Relaxed structures from a DFT study of MoB (I41/amd)

They can include metastable forms and reference structures, such as a clean host or a free molecule. Learned potentials proposed many of the starting structures, and made any amorphous part.

A crystal (MoB), relaxed in rev-vdW-DF2:
{"group": "Cmcm", "cell": {"a": 3.153, "b": 8.51, "c": 3.08}, "sites": [["B", "4c", 0, 0.4404, 0.25], ["Mo", "4c", 0, 0.1449, 0.25]]}

A crystal (MoB), relaxed in rev-vdW-DF2:
{"group": "I4_1/amd", "origin": 2, "cell": {"a": 3.119, "c": 16.979}, "sites": [["B", "8e", 0, 0.25, 0.0303], ["Mo", "8e", 0, 0.25, 0.178]]}
